Relaxed structures from a DFT study of gaseous LuI2; name: lutetium diiodide

They can include metastable forms and fragments. An ion may have rearranged or come apart. Learned potentials proposed many of the starting structures.

The neutral form of LuI2 (2 I and 1 Lu atoms, doublet), relaxed in ωB97X-D3(BJ):
3
pbc="F F F"
Lu 0.238 0.504 0.204
I -2.288 0.255 1.173
I 2.05 -0.759 -1.377

The cation of LuI2 (2 I and 1 Lu atoms, charge +1, singlet), relaxed in ωB97X-D3(BJ):
3
pbc="F F F"
Lu 0.383 0.769 0.346
I -2.076 0.058 0.932
I 1.693 -0.827 -1.278

The anion of LuI2 (2 I and 1 Lu atoms, charge -1, singlet), relaxed in ωB97X-D3(BJ):
3
pbc="F F F"
Lu 0.002 -0.001 0.001
I -0.606 1.278 2.432
I 0.603 -1.277 -2.433
